Relaxed point defects in BaSr3Ti4O12 (I4mm)

Each is one defect in a periodic cell, named by the atoms that it adds and removes. Nearby atoms may have rearranged, and its site needn't be the most stable one. Unless it was free, the lattice is the bulk crystal's, which may come from another functional.

Al in place of one Ti atom (AlBa4O48Sr12Ti15, charge +1), loosely relaxed in r2SCAN:
80
Lattice="-7.8444 7.8444 0 7.8444 7.8444 0 0 7.8444 -7.9272" pbc="T T T"
O 1.953 9.883 -7.899
Sr -3.851 11.795 -7.899
O -1.98 13.718 -7.869
O 5.825 13.721 -7.866
O 1.968 13.769 -7.905
Ba 0.01 15.709 -7.914
Sr 3.985 15.71 -7.895
Ba 7.837 15.677 -7.922
O 1.967 17.664 -7.873
Sr -0.015 19.644 -7.895
O 1.955 21.509 -7.89
O -1.897 9.843 -7.826
O -2.065 17.661 -7.844
Ti 1.985 9.791 -6.112
Ti -5.843 13.728 -5.987
Ti -1.912 13.734 -5.969
Ti 5.906 13.716 -5.963
Ti 1.995 13.752 -5.965
Ti -1.937 17.646 -5.956
Ti 2.009 17.663 -5.965
O -2.006 7.843 -5.871
O 1.954 7.834 -5.938
O -3.928 9.789 -5.911
Ti -1.901 9.809 -5.942
O -1.93 11.765 -5.894
O 5.857 11.762 -5.906
O -3.936 13.731 -5.924
O -0.011 13.715 -5.887
O 3.891 13.731 -5.912
O 7.811 13.7 -5.894
O -1.986 15.683 -5.881
O 1.958 15.687 -5.877
O -0.04 17.665 -5.88
O 1.92 19.595 -5.906
O 0.036 9.784 -5.762
O 3.852 9.761 -5.828
O 1.906 11.724 -5.808
Sr -3.886 7.843 -3.961
Sr -0.047 7.784 -4.003
Ba -3.901 11.758 -3.951
Sr -3.843 15.633 -3.995
Sr 0.006 15.695 -3.974
Sr -0.007 19.572 -3.986
O -1.974 5.898 -3.906
O 1.923 5.907 -3.934
O -1.936 9.805 -3.888
O 5.865 9.792 -3.889
Ba 3.914 11.745 -3.924
Sr -0.011 11.814 -3.949
O -1.942 13.748 -3.904
O 1.928 13.778 -3.906
O 1.925 17.623 -3.936
O 1.969 9.197 -3.445
O 1.965 8.164 -2.288
Ti -5.865 9.728 -2.059
O 0.003 1.988 -1.96
Ti 1.971 5.759 -2.045
Ti -1.933 5.889 -2.006
O 0.017 5.948 -1.964
Ti -1.875 9.825 -1.99
Ti 5.837 9.812 -1.985
O 1.929 11.768 -1.993
Ti -1.943 13.741 -1.998
Ti 1.99 13.684 -2.01
O 1.928 3.948 -1.947
O -1.895 3.963 -1.909
O -3.931 5.907 -1.913
O 3.866 5.987 -1.936
O -5.881 7.842 -1.933
O -1.982 7.867 -1.937
O 5.836 7.863 -1.921
O -3.967 9.797 -1.926
O -2.026 11.799 -1.891
O -0.031 13.711 -1.941
O -0.013 9.937 -1.838
O 3.931 9.902 -1.783
Al 1.986 9.989 -1.739
Sr -0.02 3.932 -0.033
Sr -3.871 7.829 -0.038
Sr -3.872 11.774 -0.035

Al in place of one Ti atom (AlBa8O96Sr24Ti31, charge -1), relaxed in r2SCAN:
160
Lattice="7.8444 7.8444 -7.9272 7.8444 7.8444 7.9272 7.8444 -7.8444 -7.9272" pbc="T T T"
O 13.712 0 -13.811
O 15.681 1.975 -13.808
Sr 11.78 0.017 -11.88
Ba 11.772 3.916 -11.865
Sr 15.713 3.905 -11.872
O 13.745 -1.938 -11.825
O 13.75 1.935 -11.834
O 9.823 -0.006 -9.871
O 13.71 -0.003 -9.866
Ti 13.795 1.966 -9.924
O 15.712 1.981 -9.882
O 17.633 3.898 -9.853
Ti 17.654 5.823 -9.924
O 15.682 5.86 -9.855
O 9.789 -3.917 -9.847
O 11.762 -1.951 -9.832
O 11.766 1.945 -9.837
O 9.791 3.925 -9.847
O 13.744 3.922 -9.849
O 11.762 5.892 -9.828
O 19.607 5.892 -9.831
O 9.824 -5.859 -7.88
Sr 7.866 -3.938 -7.914
O 9.825 -1.98 -7.863
O 13.701 -1.986 -7.861
Ba 7.843 0.005 -7.914
Sr 11.78 0.012 -7.941
O 9.823 1.985 -7.862
O 13.711 1.987 -7.867
O 17.671 1.985 -7.902
Sr 11.779 3.911 -7.946
Sr 15.707 3.913 -7.943
O 9.822 5.853 -7.862
O 13.702 5.855 -7.861
O 17.667 5.855 -7.862
O 21.545 5.859 -7.86
Ba 15.697 7.843 -7.915
Ba 7.854 7.852 -7.901
Ti 9.819 -1.964 -5.963
Ti 5.892 1.963 -5.955
Ti 9.815 1.961 -5.959
Ti 13.734 1.965 -5.958
Ti 9.819 5.878 -5.967
Ti 13.739 5.882 -5.966
Ti 17.663 5.889 -5.96
O 5.902 -3.922 -5.902
O 9.782 -3.918 -5.911
O 7.837 -1.969 -5.869
O 11.761 -1.94 -5.888
O 5.865 0.001 -5.887
O 9.816 0.001 -5.88
O 13.711 0.002 -5.886
O 11.764 1.942 -5.899
O 7.839 1.971 -5.874
O 15.687 1.972 -5.877
O 5.902 3.921 -5.903
O 9.778 3.922 -5.903
O 13.745 3.92 -5.899
O 17.626 3.919 -5.915
O 7.838 5.874 -5.866
O 11.76 5.902 -5.891
O 15.683 5.871 -5.867
O 19.604 5.903 -5.89
O 9.818 7.841 -5.889
O 13.711 7.842 -5.886
O 17.66 7.841 -5.882
Ti 9.808 9.801 -5.864
O 11.768 9.787 -5.908
O 15.686 9.813 -5.868
O 19.607 9.783 -5.897
Sr 7.862 -0.008 -3.957
Sr 11.761 -0.009 -3.955
Sr 7.864 3.932 -3.953
Sr 15.709 3.909 -3.968
Sr 15.683 7.859 -3.957
Sr 15.684 11.753 -3.953
O 5.9 -1.934 -3.897
O 9.778 -1.943 -3.9
O 13.745 -1.935 -3.896
O 5.901 1.932 -3.905
O 9.781 1.937 -3.908
O 13.745 1.933 -3.903
Ba 3.918 3.916 -3.945
Ba 11.763 3.927 -3.938
O 9.779 5.909 -3.901
O 13.744 5.91 -3.896
O 17.62 5.903 -3.901
Sr 7.866 7.864 -3.947
Sr 11.756 7.866 -3.948
O 9.783 9.783 -3.913
O 13.742 9.778 -3.904
O 17.628 9.781 -3.909
Ba 11.757 11.754 -3.934
Ti 5.89 -1.953 -2.003
Ti 1.97 1.963 -1.965
Ti 5.893 1.964 -1.995
Ti 9.813 1.96 -1.999
Ti 13.737 1.959 -1.996
Ti 5.896 5.888 -2.003
Ti 13.743 5.881 -2.002
Ti 17.66 5.888 -1.998
Ti 9.818 5.953 -2.004
O 9.824 7.869 -1.955
Al 9.807 9.805 -1.965
Ti 13.664 9.8 -1.989
Ti 17.648 9.806 -1.997
O 1.98 -0.007 -1.941
O 5.858 -0.001 -1.937
O 9.826 0.001 -1.943
O 13.704 -0.001 -1.936
O 3.925 1.948 -1.909
O 11.766 1.947 -1.909
O 7.836 1.979 -1.937
O 15.679 1.983 -1.935
O 5.894 3.921 -1.921
O 9.788 3.917 -1.917
O 13.735 3.923 -1.919
O 7.839 5.862 -1.927
O 11.76 5.898 -1.904
O 15.682 5.858 -1.926
O 13.703 7.842 -1.937
O 11.743 9.789 -1.922
O 15.692 9.827 -1.939
O 13.735 11.767 -1.919
O 15.684 13.704 -1.926
Sr 3.915 0.017 0.014
Sr 11.761 -0.005 -0.015
Sr 3.914 3.907 0.011
Sr 7.864 3.928 -0.018
Sr 11.76 3.928 -0.019
Ba 7.857 7.854 0.009
Sr 11.759 7.856 -0.01
Sr 11.76 11.758 -0.016
Sr 15.685 11.756 -0.014
O 5.865 1.987 0.062
O 9.825 1.982 0.067
O 13.699 1.985 0.061
O 9.823 5.865 0.065
O 13.698 5.859 0.067
O 13.699 9.83 0.059
Ti 9.817 9.812 1.928
Ti 5.888 1.964 1.969
Ti 9.812 1.966 1.969
Ti 13.729 1.963 1.967
O 5.904 3.923 2.028
O 9.78 3.923 2.022
Ti 5.895 5.883 1.962
Ti 9.82 5.885 1.964
O 11.76 5.903 2.038
Ti 13.737 5.881 1.962
O 9.818 7.846 2.037
O 11.763 9.786 2.021
Ti 13.739 13.728 1.964
O 7.839 5.876 2.061
O 9.778 5.906 4.028
Sr 7.863 7.858 3.956
Sr 11.759 7.859 3.958
O 9.781 9.781 4.028
Ti 5.894 5.884 5.926
Ti 9.812 5.887 5.927

Pd in place of one Ti atom (Ba4O48PdSr12Ti15, charge -2), loosely relaxed in r2SCAN:
80
Lattice="-7.8444 7.8444 0 7.8444 7.8444 0 0 7.8444 -7.9272" pbc="T T T"
Sr -3.929 11.763 -7.908
Sr 3.942 11.793 -7.925
O -2.025 13.731 -7.876
O 5.828 13.71 -7.863
O -5.823 13.826 -7.873
O 2.027 13.881 -7.88
Ba -7.825 15.697 -7.926
Ba 0.051 15.746 -7.918
O -2.067 17.667 -7.87
O 5.689 17.653 -7.883
Sr 0.041 19.634 -7.912
O 2.184 17.353 -7.589
O -0.056 9.897 -6.16
O 2.02 11.781 -6.152
Ti -1.941 9.825 -5.961
Ti 1.985 9.864 -5.975
Ti -1.928 13.744 -5.974
Ti 5.913 13.737 -5.952
Ti -5.846 13.77 -5.951
Ti -1.934 17.669 -5.951
O -0.017 17.731 -5.955
O 2.004 19.614 -6.021
O -1.923 7.839 -5.868
O 3.928 9.728 -5.853
O -2.013 11.778 -5.921
O 5.836 11.77 -5.903
O -0.014 13.65 -5.939
O -3.923 13.799 -5.872
Ti 1.994 13.778 -5.931
O 3.92 13.795 -5.863
O -1.924 15.687 -5.877
Ti 2.014 17.694 -5.868
O -0.011 21.5 -5.927
O 1.918 7.814 -5.835
O -3.888 9.735 -5.68
O 1.892 15.627 -5.627
O 1.651 9.908 -4.231
Sr 0.052 7.894 -3.973
Sr 3.922 7.874 -3.958
Sr 0.004 11.768 -3.967
Sr 0.004 3.929 -3.948
O 1.891 5.782 -3.927
O -1.912 5.888 -3.907
Sr -3.895 7.851 -3.93
O -1.783 9.818 -3.918
O -6.03 9.895 -3.859
Ba 3.882 11.728 -3.931
Ba -3.921 11.785 -3.931
O 1.883 13.549 -3.912
O -1.913 13.744 -3.911
Sr 0.007 15.726 -3.926
O -1.856 17.645 -3.921
O 1.894 7.796 -2.144
O 3.978 9.706 -2.067
O 1.893 15.663 -2.093
Ti -1.935 5.897 -2.004
Ti 1.975 5.939 -1.989
O -3.911 5.998 -1.977
O 3.924 5.977 -1.96
O -1.894 7.853 -1.956
O -3.907 9.715 -2.047
Ti -1.909 9.822 -1.997
Ti 5.868 9.815 -1.973
Ti -1.932 13.736 -2.008
Ti 1.986 13.725 -1.988
O -0.024 2.064 -1.852
O -2.023 3.938 -1.904
O -0.006 5.788 -1.902
Ti -5.862 9.837 -1.95
Pd 1.979 9.838 -1.943
O -2.045 11.783 -1.906
O -0.015 13.633 -1.907
O -1.902 15.683 -1.949
O 2.026 3.93 -1.802
O -0.049 9.961 -1.825
O 2.051 11.842 -1.715
Sr 0.022 3.955 -0.004
Sr 3.97 7.844 -0.013
Sr -3.889 7.869 -0.008
O -5.761 9.659 -0.045

Pd in place of one Ti atom (Ba4O48PdSr12Ti15), loosely relaxed in r2SCAN:
80
Lattice="-7.8444 7.8444 0 7.8444 7.8444 0 0 7.8444 -7.9272" pbc="T T T"
Ba 0.014 7.85 -7.899
O -1.985 9.827 -7.856
O 1.979 9.839 -7.863
Sr -3.892 11.778 -7.921
Sr 0.023 11.773 -7.92
O -5.881 13.702 -7.858
O -1.986 13.722 -7.853
O 1.97 13.706 -7.858
Sr -3.896 15.691 -7.912
Ba 0.027 15.707 -7.906
Sr 3.947 15.7 -7.925
O -1.994 17.672 -7.858
O 1.999 17.699 -7.854
Sr -3.895 19.62 -7.922
Sr 0.02 19.626 -7.926
O 5.85 13.713 -7.85
Ti -1.929 9.817 -5.95
Ti -5.839 13.731 -5.954
Ti -1.923 13.733 -5.955
Ti 2.003 13.732 -5.954
Ti 5.921 13.732 -5.954
Ti -1.926 17.66 -5.957
O -0.017 5.874 -5.866
O -1.99 7.849 -5.862
O 1.958 7.843 -5.88
O -3.938 9.789 -5.894
O -0.016 9.824 -5.883
Ti 1.995 9.809 -5.947
O 3.909 9.791 -5.898
O -5.927 11.766 -5.884
O -1.952 11.771 -5.893
O 1.925 11.773 -5.889
O 5.882 11.77 -5.888
O -0.016 13.723 -5.868
O 3.905 13.748 -5.891
O -3.938 13.752 -5.896
O -1.987 15.694 -5.865
O 1.955 15.697 -5.87
O -0.013 17.669 -5.876
Ti 1.999 17.655 -5.921
Sr 0.011 3.936 -3.958
Sr -3.893 7.84 -3.963
Sr 0.037 7.862 -3.957
Sr 0.015 15.691 -3.961
O -1.956 5.913 -3.888
O 1.93 5.897 -3.897
Sr 3.93 7.871 -3.944
O -5.91 9.789 -3.901
O -1.956 9.786 -3.899
O 1.918 9.772 -3.935
O 5.911 9.791 -3.896
Ba -3.901 11.78 -3.947
Sr 0.037 11.762 -3.944
Ba 3.925 11.762 -3.913
O -1.951 13.756 -3.891
O 1.933 13.768 -3.896
Ti -1.927 5.889 -1.996
Ti 1.993 5.886 -1.991
Ti -5.861 9.812 -1.977
Ti -1.945 9.813 -1.995
O -0.021 9.831 -1.957
Ti 5.911 9.812 -1.992
Ti -1.924 13.738 -1.997
Ti 1.993 13.749 -1.99
O -0.001 1.982 -1.934
O -1.948 3.929 -1.889
O 1.937 3.925 -1.913
O -3.935 5.899 -1.896
O -0.01 5.874 -1.928
O 3.913 5.887 -1.9
O -5.866 7.85 -1.924
O 2 7.826 -1.948
O 5.86 7.845 -1.918
O -1.998 7.851 -1.917
O -3.927 9.8 -1.923
Pd 1.975 9.815 -1.945
O 3.952 9.79 -1.901
O -1.961 11.77 -1.895
O 1.92 11.796 -1.909
O -0.012 13.72 -1.928

Pd in place of one Ti atom (Ba4O48PdSr12Ti15, charge -4), loosely relaxed in r2SCAN:
80
Lattice="-7.8444 7.8444 0 7.8444 7.8444 0 0 7.8444 -7.9272" pbc="T T T"
Ba -0.007 7.836 -7.893
Sr -0.017 11.728 -7.887
Sr 3.874 11.746 -7.914
O -1.927 13.616 -7.887
O -5.863 13.822 -7.868
O 1.956 13.817 -7.89
Sr -3.954 15.69 -7.904
Ba -0.002 15.714 -7.904
O -5.792 17.591 -7.888
Sr -0.054 19.551 -7.916
Sr 3.859 19.57 -7.896
O -1.93 21.461 -7.883
O -1.932 9.901 -7.839
O -2.116 17.751 -7.832
O 2.141 17.497 -7.743
O 2.005 11.785 -6.059
O -1.928 7.832 -5.955
O -1.921 15.678 -5.96
O 1.994 19.604 -6.012
Ti -1.98 9.796 -5.939
Ti 1.923 9.791 -5.91
O -0.007 9.878 -5.944
O 7.837 13.65 -5.872
Ti -5.898 13.708 -5.913
Ti -1.969 13.714 -5.918
Ti 1.952 13.71 -5.907
Ti 5.87 13.72 -5.909
O -3.919 13.799 -5.938
O 3.919 13.805 -5.944
Ti -2.006 17.645 -5.946
Ti 1.93 17.635 -5.923
O -0.008 17.732 -5.94
O 1.897 7.831 -5.808
O -3.895 9.71 -5.822
O 3.916 9.697 -5.828
O -1.993 11.767 -5.826
O 5.833 11.766 -5.818
O 0 13.649 -5.849
O 1.888 15.665 -5.749
O 1.861 9.943 -4.06
Sr -7.82 11.748 -3.958
O -5.896 13.618 -3.957
Sr -3.916 15.673 -3.973
Sr 3.914 15.675 -3.956
O -1.982 5.99 -3.922
Sr 0.043 7.868 -3.912
O -1.9 9.695 -3.92
O -5.925 9.857 -3.901
Sr 0.008 11.725 -3.899
Ba 3.892 11.714 -3.911
Ba -3.939 11.758 -3.943
O 1.975 13.652 -3.921
O -1.991 13.838 -3.924
Sr 0.003 15.672 -3.934
O -1.879 17.541 -3.919
O 2.201 7.717 -2.154
O -1.701 3.972 -2.038
Ti -1.964 5.848 -1.953
O 0.003 6.057 -2.008
O -5.759 7.851 -2.011
Ti -5.899 9.786 -1.957
Ti -2.01 9.763 -1.994
Pd 1.951 9.768 -1.977
Ti 5.903 9.771 -1.987
O -1.874 11.797 -2.035
Ti 1.955 13.692 -1.952
O -0.022 13.869 -2.019
O 1.824 3.929 -1.866
Ti 1.942 5.893 -1.939
O -2.175 7.83 -1.865
O 5.737 7.843 -1.863
O -7.802 9.729 -1.885
O -3.968 9.938 -1.918
O -3.907 13.593 -1.872
O 3.931 13.584 -1.888
Ti -1.983 13.701 -1.95
O 4.161 10.102 -1.818
O 1.724 11.882 -1.76
O -0.245 9.765 -1.727
Sr 3.908 7.861 -0.009

Pd in place of one Ti atom (Ba4O48PdSr12Ti15, charge -1, atomic moments summing to 1 μB), loosely relaxed in r2SCAN:
80
Lattice="-7.8444 7.8444 0 7.8444 7.8444 0 0 7.8444 -7.9272" pbc="T T T"
Ba 0.021 7.852 -7.907
Sr -3.921 11.772 -7.923
Sr 0.024 11.781 -7.926
Sr 3.935 11.782 -7.923
O -2.021 13.738 -7.87
O 5.821 13.73 -7.864
O -5.835 13.782 -7.868
O 2.021 13.823 -7.878
Ba 0.042 15.722 -7.908
O 5.757 17.646 -7.873
O -2.039 17.652 -7.873
Sr 0.042 19.628 -7.918
O 2.112 17.56 -7.734
O 1.994 11.781 -6.062
Ti -1.943 9.821 -5.966
O -0.028 9.882 -6.038
O -5.864 11.769 -5.955
Ti -1.927 13.743 -5.972
Ti 5.916 13.738 -5.964
Ti -5.843 13.753 -5.956
Ti 2 13.757 -5.958
Ti -1.936 17.667 -5.967
O -1.937 7.843 -5.855
Ti 1.98 9.829 -5.943
O -2.002 11.771 -5.924
O 5.84 11.768 -5.915
O -0.014 13.664 -5.925
O -3.932 13.79 -5.87
O 3.911 13.792 -5.864
O -1.938 15.688 -5.862
O -3.925 17.58 -5.879
O -0.018 17.718 -5.934
Ti 2.001 17.666 -5.904
O -0.018 21.507 -5.917
O 1.917 7.828 -5.841
O -3.913 9.734 -5.769
O 1.907 15.671 -5.748
O 1.809 9.894 -4.105
Sr 0.034 7.873 -3.973
Sr 3.933 7.87 -3.955
Sr -7.834 11.771 -3.962
Sr 0.012 11.77 -3.971
Sr 0.019 15.708 -3.954
O 1.893 5.815 -3.919
O -1.919 5.89 -3.904
Sr -3.899 7.849 -3.946
O -1.846 9.815 -3.915
O -5.986 9.873 -3.888
Ba 3.915 11.748 -3.929
Ba -3.907 11.774 -3.93
O 1.892 13.64 -3.912
O -1.914 13.737 -3.907
O -1.883 17.647 -3.913
O 1.902 7.798 -2.091
Ti -1.931 5.891 -2.004
Ti 1.983 5.906 -2.001
O -3.922 5.985 -1.962
O 3.919 5.959 -1.958
O -1.913 7.851 -1.957
O -3.909 9.725 -2.007
O 3.966 9.703 -2.013
Ti -5.864 9.82 -1.96
Ti -1.931 9.824 -2.005
Pd 1.976 9.815 -1.959
Ti 5.892 9.818 -1.998
Ti -1.932 13.735 -2.005
Ti 1.985 13.732 -1.996
O -1.914 15.684 -1.954
O 1.907 15.685 -2.039
O -0.015 2.047 -1.88
O -2.018 3.93 -1.887
O -0.01 5.798 -1.902
O -0.03 9.922 -1.879
O -2.023 11.774 -1.888
O -0.013 13.655 -1.907
O 2.009 3.93 -1.84
O 2.023 11.828 -1.796
Sr -3.903 7.861 -0.002
Sr 3.944 7.865 -0.011
O -5.787 9.737 -0.011

Bi in place of one Ti atom (Ba4BiO48Sr12Ti15, charge +1), loosely relaxed in r2SCAN:
80
Lattice="-7.8444 7.8444 0 7.8444 7.8444 0 0 7.8444 -7.9272" pbc="T T T"
Ba 0.018 7.854 -7.903
Sr 0.024 11.782 -7.9
Sr 3.95 11.78 -7.898
O -2.006 13.736 -7.855
O 5.85 13.728 -7.854
O 1.993 13.814 -7.867
Sr 4.02 15.649 -7.878
Sr -3.882 15.685 -7.914
Ba -0.007 15.683 -7.879
O -5.755 17.583 -7.881
O 5.744 17.655 -7.86
Sr -3.864 11.826 -7.833
O -5.854 13.83 -7.846
O 2.175 17.498 -7.81
O -2.125 17.646 -7.839
Sr -0.013 19.692 -7.845
Ti -1.926 9.817 -5.974
O -0.021 9.843 -6.011
Ti 2.007 9.799 -5.973
O 1.952 11.784 -6.014
Ti -5.843 13.729 -5.954
Ti -1.927 13.739 -5.951
Ti 2 13.726 -5.968
Ti -1.922 17.66 -5.967
O -0.007 17.692 -5.985
O 1.948 19.608 -5.993
O -0.015 5.869 -5.88
O -1.98 7.849 -5.856
O -1.965 11.775 -5.905
O 5.877 11.776 -5.91
O -0.013 13.708 -5.886
Ti 5.91 13.731 -5.944
O -3.929 13.757 -5.889
O 3.913 13.77 -5.887
Ti 2.006 17.636 -5.853
O 1.945 7.856 -5.774
O -3.93 9.771 -5.763
O 3.899 9.771 -5.784
O -1.974 15.692 -5.844
O 1.934 15.691 -5.748
Sr -3.882 7.821 -3.957
Sr -0.022 7.8 -4.026
O 1.735 9.967 -3.981
Sr -7.833 11.777 -3.977
Sr -0.044 11.82 -4.022
Ba 3.953 11.786 -3.956
Sr -3.85 15.629 -3.994
Sr 0.009 15.68 -3.962
O 1.91 5.783 -3.903
O -1.935 5.897 -3.896
O -1.832 9.816 -3.881
O -6.009 9.89 -3.897
Ba -3.903 11.78 -3.935
O -1.937 13.746 -3.898
O 1.913 13.656 -3.886
O -1.812 17.67 -3.897
O 1.729 7.776 -2.119
O 3.986 9.569 -2.112
Ti 2.004 5.844 -2
Ti -1.914 5.866 -1.984
O -1.869 7.868 -1.951
O -3.935 9.691 -2.018
Ti -5.865 9.816 -1.961
Ti -1.99 9.794 -2.006
Ti 5.96 9.802 -2.004
Ti -1.908 13.716 -1.985
Ti 2.006 13.793 -2.003
O 1.856 15.713 -2.031
O -0.029 5.718 -1.905
O 3.894 6.034 -1.933
O -3.93 6.054 -1.94
Bi 1.958 9.81 -1.941
O -2.099 11.792 -1.878
O 5.751 11.767 -1.872
O -0.005 13.601 -1.918
O -1.847 15.694 -1.944
O 0.008 2.105 -1.833
O 2.055 3.918 -1.814
O -0.08 10.048 -1.713
O 2.142 11.85 -1.715

Bi in place of one Ti atom (Ba4BiO48Sr12Ti15, charge -1), loosely relaxed in r2SCAN:
80
Lattice="-7.8444 7.8444 0 7.8444 7.8444 0 0 7.8444 -7.9272" pbc="T T T"
Ba 0.025 7.86 -7.905
Sr 0.045 11.77 -7.904
Sr 3.94 11.77 -7.906
O -2.022 13.745 -7.862
O 5.844 13.724 -7.855
O 2.021 13.874 -7.869
Ba 0.005 15.689 -7.887
Sr 4.031 15.659 -7.895
O -5.744 17.553 -7.896
O 5.702 17.654 -7.854
Sr -3.856 11.813 -7.8
O -5.843 13.926 -7.816
O -2.205 17.63 -7.811
Sr 0.01 19.722 -7.834
O 2.216 17.422 -7.701
O -0.054 9.842 -6.107
O 1.988 11.812 -6.11
Ti -1.921 9.818 -5.978
Ti -1.931 13.749 -5.962
Ti 1.997 13.729 -5.971
Ti -1.926 17.665 -5.97
O -0.014 17.699 -6.018
O 1.955 19.618 -6.041
O -0.016 5.872 -5.884
O -1.985 7.843 -5.856
Ti 2.018 9.79 -5.944
O -1.963 11.783 -5.906
O 5.87 11.778 -5.909
Ti -5.842 13.736 -5.946
O -0.012 13.699 -5.908
Ti 5.902 13.733 -5.942
O -3.918 13.753 -5.879
O 3.92 13.769 -5.869
Ti 2.019 17.624 -5.875
O -1.965 15.688 -5.837
O 1.958 7.854 -5.721
O -3.914 9.778 -5.697
O 3.907 9.769 -5.724
O 1.934 15.676 -5.666
O 1.596 10.052 -4.152
Sr -0.031 7.809 -4.051
Sr -7.834 11.777 -3.967
Sr -0.079 11.852 -4.029
Sr -3.829 15.607 -3.996
Sr 0.021 15.699 -3.958
O -1.927 5.883 -3.907
Sr -3.896 7.836 -3.944
O -1.774 9.822 -3.891
O -6.049 9.933 -3.884
Ba -3.916 11.765 -3.922
Ba 3.935 11.776 -3.937
O -5.929 13.561 -3.926
O 1.907 13.592 -3.896
O -1.929 13.738 -3.913
O -1.758 17.68 -3.909
O 1.614 7.66 -2.176
O 4.127 9.408 -2.106
O 1.822 15.719 -2.069
Ti -1.918 5.879 -1.988
Ti 1.998 5.866 -2.005
O -3.908 6.13 -1.978
O 3.905 6.089 -1.955
O -1.817 7.855 -1.971
O -3.935 9.647 -2.033
Ti -5.872 9.82 -1.959
Ti -1.97 9.814 -2.008
Bi 1.965 9.826 -1.969
Ti 5.932 9.824 -2.015
Ti -1.906 13.727 -1.986
Ti 2.002 13.773 -2.001
O -1.729 15.647 -1.967
O -0.05 5.627 -1.892
O -2.171 11.803 -1.897
O 5.688 11.762 -1.878
O -0.002 13.536 -1.918
O 0.022 2.129 -1.784
O 2.097 3.911 -1.78
O -0.2 10.087 -1.577
O 2.213 11.986 -1.583
Sr -3.898 7.853 -0.009

Bi in place of one Ti atom (Ba4BiO48Sr12Ti15, atomic moments summing to 1 μB), loosely relaxed in r2SCAN:
80
Lattice="-7.8444 7.8444 0 7.8444 7.8444 0 0 7.8444 -7.9272" pbc="T T T"
Ba 0.022 7.856 -7.908
Sr 0.035 11.777 -7.902
Sr 3.942 11.776 -7.9
O -2.015 13.74 -7.859
O 5.844 13.724 -7.855
O 2.008 13.85 -7.867
Ba -0.004 15.687 -7.89
Sr 4.032 15.65 -7.887
O -5.75 17.563 -7.885
O 5.724 17.652 -7.856
Sr -3.858 11.827 -7.817
O -5.843 13.881 -7.832
O -2.159 17.637 -7.826
Sr -0.004 19.707 -7.844
O 2.194 17.452 -7.742
O -0.035 9.846 -6.053
O 1.967 11.798 -6.063
Ti -1.923 9.819 -5.975
Ti 2.015 9.795 -5.956
Ti -5.844 13.729 -5.952
Ti -1.929 13.744 -5.955
Ti 1.998 13.726 -5.969
Ti -1.923 17.664 -5.969
O -0.011 17.695 -6.001
O 1.953 19.613 -6.021
O -0.015 5.869 -5.885
O -1.978 7.845 -5.854
O -1.965 11.778 -5.907
O 5.871 11.776 -5.91
O -0.012 13.705 -5.901
Ti 5.905 13.732 -5.943
O -3.923 13.758 -5.882
O 3.918 13.772 -5.875
Ti 2.015 17.632 -5.864
O 3.904 9.766 -5.759
O -1.967 15.689 -5.84
O 1.947 7.856 -5.746
O -3.921 9.77 -5.73
O 1.928 15.682 -5.7
O 1.677 10.013 -4.065
Sr -0.027 7.808 -4.037
Sr -7.83 11.776 -3.975
Sr -0.057 11.832 -4.026
Ba 3.94 11.781 -3.95
Sr -3.84 15.618 -3.997
Sr 0.013 15.694 -3.956
O -1.926 5.885 -3.903
Sr -3.89 7.833 -3.949
O -1.809 9.82 -3.887
O -6.03 9.914 -3.886
Ba -3.912 11.772 -3.932
O -5.935 13.591 -3.916
O 1.903 13.621 -3.89
O -1.93 13.738 -3.906
O -1.784 17.677 -3.902
O 1.677 7.711 -2.156
O 4.062 9.485 -2.108
O 1.837 15.715 -2.053
Ti -1.916 5.887 -1.986
Ti 2.001 5.854 -2.003
O -3.918 6.088 -1.962
O -1.842 7.855 -1.963
O -3.937 9.665 -2.023
Ti -5.869 9.82 -1.958
Ti -1.982 9.815 -2.01
Bi 1.963 9.818 -1.956
Ti 5.949 9.824 -2.01
Ti -1.907 13.732 -1.986
Ti 2.001 13.785 -2.005
O -1.792 15.666 -1.954
O -0.038 5.67 -1.897
O 3.9 6.059 -1.948
O -2.14 11.792 -1.882
O 5.72 11.757 -1.872
O -0.004 13.566 -1.913
O 0.014 2.117 -1.805
O 2.076 3.913 -1.792
O -0.147 10.072 -1.658
O 2.176 11.922 -1.644
Sr -3.89 7.849 -0.001
